Relaxed structures: Fm-3m Na2Se(110) on Ia-3 AgSbF6(110)

2 cells of Na2Se(110) on 1 of AgSbF6(110), with [1-12] along [1-1-1]; the film is strained by +0.7% and +0.7% in the plane and −0.4% along its normal. The learned potential PET-MAD placed the film on the substrate, for up to three pairs of terminations. DFT then relaxed up to 6 Å on each side of the interface, with the rest of the substrate held and the rest of the film rigid, and the same atoms of each slab alone.

The interface (12 Ag, 72 F, 32 Na, 12 Sb and 16 Se atoms), relaxed in r2SCAN+rVV10:
144
Lattice="8.3029 0 0 -2.7677 7.8281 0 0 0 51.2" pbc="T T F"
F 0.068 5.85 6.533
F 5.534 2.807 6.907
F 4.97 0.153 7.312
F 6.122 5.532 8.01
F -0.118 3.686 8.141
F 7.211 1.082 8.221
Sb -0.299 5.569 8.342
Sb 5.377 1.667 8.378
F 3.547 2.148 8.608
Ag 3.839 6.223 8.57
F -0.414 7.453 8.65
F 1.566 5.628 8.788
Ag 1.137 1.671 8.888
F 5.883 3.04 9.593
F 5.264 0.476 9.891
F -0.65 5.326 10.207
F 5.404 7.194 10.156
F 1.642 3.366 10.501
F 3.859 4.896 10.717
F -0.569 1.706 11.32
F 1.793 0.498 11.557
F 3.896 2.429 11.669
Ag 6.609 3.871 11.802
Sb 2.75 3.933 11.932
Sb 5.53 7.825 11.944
Ag 4.169 0.062 12.021
F 1.643 5.456 12.167
F 3.729 7.327 12.293
F 6.075 6.107 12.539
F 1.643 2.943 13.123
F 3.892 4.458 13.369
F 6.075 2.294 13.532
F 0.138 0.622 13.727
F 0.138 7.113 13.89
F -0.54 4.487 14.136
F 3.732 1.893 14.72
F 5.673 0.094 14.966
F 1.803 5.316 15.078
Ag 1.384 1.957 15.324
Sb 5.535 1.957 15.324
Sb 0 5.871 15.324
Ag 4.152 5.871 15.324
F -1.803 6.427 15.571
F 5.397 3.82 15.682
F 7.338 2.021 15.928
F 0.54 7.255 16.513
F -0.138 4.629 16.759
F 2.63 3.292 16.921
F 4.995 1.62 17.117
F 4.411 7.284 17.279
F 1.125 0.971 17.526
F 2.227 5.635 18.11
F 4.57 4.405 18.356
F -1.643 6.314 18.468
Sb 0 0 18.714
Ag 4.152 0 18.714
Ag -1.384 3.914 18.714
Sb 2.768 3.914 18.714
F 7.178 1.514 18.96
F 0.965 3.423 19.072
F 3.308 2.193 19.318
F 4.411 6.857 19.902
F 1.125 0.544 20.149
F 0.54 6.208 20.311
F 2.906 4.536 20.507
F 5.673 3.199 20.669
F 4.995 0.573 20.915
F -1.839 5.789 21.443
F 0.106 3.998 21.701
F 7.306 1.394 21.864
Ag 1.388 2.001 22.052
Sb 5.515 1.969 22.112
Sb -0.053 5.854 22.082
Ag 4.07 6.083 22.065
F 3.719 2.519 22.332
F -0.183 7.714 22.399
F 1.742 5.924 22.703
F 6.043 3.338 23.311
F 5.335 0.76 23.576
F 5.535 7.393 23.573
F -0.625 5.466 23.84
F 1.887 3.494 23.97
F 3.952 5.3 24.317
F -0.296 1.998 24.667
F 2.052 0.791 24.853
Sb 0.276 0.306 25.285
F 4.172 2.855 25.382
Sb 2.85 4.223 25.405
F 1.501 5.531 25.651
Ag 6.784 3.883 25.771
Ag 4.259 0.302 25.907
F 4.034 7.756 25.867
F -1.925 6.456 25.979
F 1.918 3.152 26.692
F 3.689 4.933 26.972
F 0.51 0.906 27.094
Na 1.212 4.87 28.149
Na 6.752 0.892 28.167
Na 3.983 2.878 28.181
Na -1.488 6.759 28.229
Se 6.782 3.812 28.284
Se 1.231 7.797 28.381
Na 2.564 0.949 30.642
Na -0.129 2.825 30.595
Se 2.594 3.849 30.585
Na 5.342 4.817 30.6
Na 2.646 6.751 30.637
Se 5.374 7.73 30.592
Na 6.753 0.896 32.971
Na 3.985 2.853 32.971
Se 6.753 3.832 32.971
Na 1.218 4.81 32.971
Na -1.55 6.767 32.971
Se 1.218 7.746 32.971
Na 2.602 0.896 35.343
Na -0.166 2.853 35.343
Se 2.602 3.832 35.343
Na 5.369 4.81 35.343
Na 2.602 6.767 35.343
Se 5.369 7.746 35.343
Na 6.753 0.896 37.716
Na 3.985 2.853 37.716
Se 6.753 3.832 37.716
Na 1.218 4.81 37.716
Na -1.55 6.767 37.716
Se 1.218 7.746 37.716
Na 2.602 0.896 40.088
Na -0.166 2.853 40.088
Se 2.602 3.832 40.088
Na 5.369 4.81 40.088
Na 2.602 6.767 40.088
Se 5.369 7.746 40.088
Na 6.753 0.897 42.44
Na 3.983 2.855 42.44
Na 1.218 4.811 42.44
Na -1.553 6.769 42.44
Se 6.752 3.832 42.522
Se 1.216 7.746 42.522
Se 2.604 3.834 44.749
Se 5.372 7.748 44.749
Na 2.471 0.994 44.754
Na -0.036 2.764 44.751
Na 5.239 4.908 44.754
Na 2.731 6.678 44.751

The strained slab of Fm-3m Na2Se(110) alone (32 Na and 16 Se atoms), relaxed in r2SCAN+rVV10:
48
Lattice="8.3029 0 0 -2.7677 7.8281 0 0 0 30.24" pbc="T T F"
Na 6.61 0.982 6.896
Na 4.102 2.753 6.898
Se 6.742 3.822 6.901
Na 1.074 4.896 6.896
Na -1.434 6.667 6.898
Se 1.207 7.736 6.901
Se 2.587 3.82 9.129
Se 5.355 7.735 9.129
Na 2.588 0.886 9.209
Na -0.181 2.843 9.209
Na 5.356 4.8 9.209
Na 2.586 6.757 9.209
Na 6.739 0.884 11.561
Na 3.972 2.841 11.561
Se 6.739 3.82 11.561
Na 1.204 4.798 11.561
Na -1.563 6.755 11.561
Se 1.204 7.734 11.561
Na 2.588 0.884 13.934
Na -0.18 2.841 13.934
Se 2.588 3.82 13.934
Na 5.356 4.798 13.934
Na 2.588 6.755 13.934
Se 5.356 7.734 13.934
Na 6.739 0.884 16.306
Na 3.972 2.841 16.306
Se 6.739 3.82 16.306
Na 1.204 4.798 16.306
Na -1.563 6.755 16.306
Se 1.204 7.734 16.306
Na 2.588 0.884 18.679
Na -0.18 2.841 18.679
Se 2.588 3.82 18.679
Na 5.356 4.798 18.679
Na 2.588 6.755 18.679
Se 5.356 7.734 18.679
Na 6.74 0.885 21.031
Na 3.969 2.843 21.03
Na 1.205 4.799 21.031
Na -1.566 6.757 21.03
Se 6.738 3.82 21.113
Se 1.203 7.734 21.113
Na 2.458 0.982 23.344
Na -0.05 2.752 23.342
Se 2.591 3.822 23.34
Na 5.225 4.896 23.344
Na 2.718 6.666 23.342
Se 5.359 7.736 23.34
